Relaxed point defects in GaAlB2O6 (R-3)

Each is one defect in a periodic cell, named by the atoms that it adds and removes. Nearby atoms may have rearranged, and its site needn't be the most stable one. Unless it was free, the lattice is the bulk crystal's, which may come from another functional.

One O vacancy (Al13B26Ga13O77), relaxed in r2SCAN:
129
Lattice="-2.2594 9.1313 4.6567 9.0377 -2.609 4.6567 6.7783 6.5224 -4.6567" pbc="T T T"
Al 9.051 5.181 -2.358
Al 6.842 9.025 -2.444
Al 4.521 5.221 -2.334
B 4.516 2.605 -1.185
O 3.862 3.819 -1.194
O 8.383 3.817 -1.175
O 10.578 5.349 -1.181
O 6.062 5.36 -1.192
O 3.651 6.498 -1.194
B 6.792 6.525 -1.202
O 8.165 6.484 -1.209
B 11.295 6.521 -1.189
O 6.141 7.75 -1.218
O 3.935 9.335 -1.16
O 8.269 9.262 -1.217
B 4.63 10.528 -1.074
Ga 6.545 11.506 -0.187
Ga 2.269 3.916 -0.018
Ga 6.785 3.914 0.001
Ga 11.293 3.914 -0.006
Ga 4.533 7.839 0.003
Ga 9.039 7.815 -0.003
O 0.912 1.301 1.131
O 2.941 0.079 1.177
B 2.292 1.281 1.155
O 5.403 1.339 1.192
B 6.778 1.304 1.191
O 9.921 1.342 1.191
O 2.98 2.47 1.178
O 7.499 2.478 1.196
O 12.016 2.482 1.188
O 0.649 3.988 1.195
O 5.175 4.009 1.188
O 9.705 4.011 1.199
O 14.222 4.008 1.18
B 4.518 5.218 1.181
B 9.05 5.222 1.193
B 13.571 5.216 1.19
O 3.141 5.252 1.178
O 7.672 5.254 1.191
O 12.2 5.27 1.206
O 0.717 6.376 1.173
O 5.241 6.39 1.18
O 9.772 6.394 1.193
O 14.304 6.389 1.189
O 2.917 7.919 1.183
O 7.436 7.899 1.185
O 11.963 7.925 1.189
B 2.259 9.128 1.188
B 6.787 9.112 1.201
B 11.295 9.131 1.182
O 5.409 9.159 1.194
O 9.92 9.16 1.177
O 2.975 10.303 1.192
O 7.489 10.284 1.176
O 9.681 11.827 1.172
B 4.509 13.045 1.208
O 3.129 13.09 1.188
O 7.639 13.067 1.196
O 5.229 14.217 1.18
O 5.148 11.838 1.256
Al 4.517 2.608 2.324
Al 9.04 2.611 2.326
Al 2.248 6.513 2.327
Al 6.781 6.512 2.327
Al 11.335 6.547 2.334
Al 4.514 10.436 2.343
Al 9.024 10.444 2.305
B 2.226 3.914 3.446
O 1.559 5.108 3.436
O -0.741 6.651 3.435
O 12.659 11.708 3.447
O 8.314 -1.176 3.454
O 5.894 -0.037 3.468
B 9.035 -0.004 3.455
O 10.412 -0.037 3.459
O 3.859 1.211 3.463
O 8.384 1.211 3.468
O 6.055 2.741 3.47
O 10.586 2.754 3.465
O 3.604 3.867 3.455
B 6.776 3.914 3.468
O 8.154 3.873 3.474
B 11.312 3.926 3.465
O 6.116 5.12 3.461
O 10.672 5.144 3.469
O 3.795 6.643 3.453
O 8.329 6.65 3.463
B 0 7.805 3.463
O 1.375 7.778 3.453
B 4.519 7.816 3.459
O 5.895 7.781 3.461
B 9.048 7.824 3.46
O 10.43 7.791 3.467
O -0.652 9.024 3.457
O 3.864 9.027 3.462
O 8.387 9.03 3.456
O 12.912 9.066 3.469
O 1.537 10.562 3.465
O 6.058 10.561 3.472
O 10.569 10.565 3.456
O 3.63 11.701 3.483
B 6.777 11.737 3.462
O 8.152 11.696 3.468
B 11.282 11.74 3.456
O 10.631 12.952 3.464
Ga 6.777 1.303 4.65
Ga 4.494 5.215 4.653
Ga 9.043 5.219 4.652
Ga 2.27 9.108 4.652
Ga 6.78 9.13 4.651
Ga 11.293 9.139 4.66
B 9.036 2.596 5.849
O 5.234 3.782 5.835
O 7.429 5.311 5.828
B 2.215 6.509 5.829
B 6.773 6.521 5.831
O 5.397 6.557 5.835
O 9.92 6.555 5.841
O 2.972 7.68 5.832
O 7.496 7.693 5.838
O 5.174 9.224 5.843
O 9.691 9.227 5.842
B 9.037 10.438 5.843
O 7.661 2.616 5.879
Al 6.77 3.928 6.971
Al 4.504 7.821 6.969
Al 9.038 7.819 6.98
Ga 6.777 6.49 9.276
